Relaxed crystal structures

PdF2 (P42/mnm), relaxed in HSE06:
{"group": "P4_2/mnm", "cell": {"a": 5.035, "c": 3.364}, "sites": [["Pd", "2a", 0, 0, 0], ["F", "4f", 0.3044, 0.3044, 0]]}

NiPd2F6 (P42/mnm), relaxed in r2SCAN:
{"group": "P4_2/mnm", "cell": {"a": 4.899, "c": 9.745}, "sites": [["Ni", "2a", 0, 0, 0], ["Pd", "4e", 0, 0, 0.3344], ["F", "4f", 0.2876, 0.2876, 0], ["F", "8j", 0.3105, 0.3105, 0.3441]]}

TlPdF3 (Fd-3m), relaxed in r2SCAN:
{"group": "Fd-3m", "origin": 2, "cell": {"a": 11.219}, "sites": [["Tl", "16d", 0.5, 0.5, 0.5], ["Pd", "16c", 0, 0, 0], ["F", "48f", 0.3291, 0.125, 0.125]]}

CuPd2F6 (P42/mnm), relaxed in r2SCAN:
{"group": "P4_2/mnm", "cell": {"a": 4.957, "c": 9.683}, "sites": [["Cu", "2a", 0, 0, 0], ["Pd", "4e", 0, 0, 0.3324], ["F", "4f", 0.3023, 0.3023, 0], ["F", "8j", 0.3117, 0.3117, 0.3485]]}

AgPd2F6 (P42/mnm), relaxed in r2SCAN:
{"group": "P4_2/mnm", "cell": {"a": 4.963, "c": 10.368}, "sites": [["Ag", "2a", 0, 0, 0], ["Pd", "4e", 0, 0, 0.332], ["F", "4f", 0.3177, 0.3177, 0], ["F", "8j", 0.2948, 0.2948, 0.3226]]}

LiPd2F6 (P42nm), relaxed in r2SCAN:
{"group": "P4_2nm", "cell": {"a": 4.901, "c": 9.46}, "sites": [["Li", "2a", 0, 0, 0.979], ["Pd", "2a", 0, 0, 0.3013], ["Pd", "2a", 0, 0, 0.6419], ["F", "4c", 0.309, 0.309, -0.0148], ["F", "4c", 0.3147, 0.3147, 0.3021], ["F", "4c", 0.3079, 0.3079, 0.6316]]}

MnPd2F6 (P42/mnm), relaxed in HSE06:
{"group": "P4_2/mnm", "cell": {"a": 4.971, "c": 10.099}, "sites": [["Mn", "2a", 0, 0, 0], ["Pd", "4e", 0, 0, 0.3336], ["F", "4f", 0.2997, 0.2997, 0], ["F", "8j", 0.309, 0.309, 0.339]]}

KPd2F5 (Imma), relaxed in r2SCAN:
{"group": "Imma", "cell": {"a": 6.253, "b": 7.522, "c": 10.6}, "sites": [["K", "4e", 0, 0.25, 0.5937], ["Pd", "4a", 0, 0, 0], ["Pd", "4c", 0.25, 0.25, 0.25], ["F", "4e", 0, 0.25, 0.9008], ["F", "16j", 0.2726, 0.0666, 0.118]]}
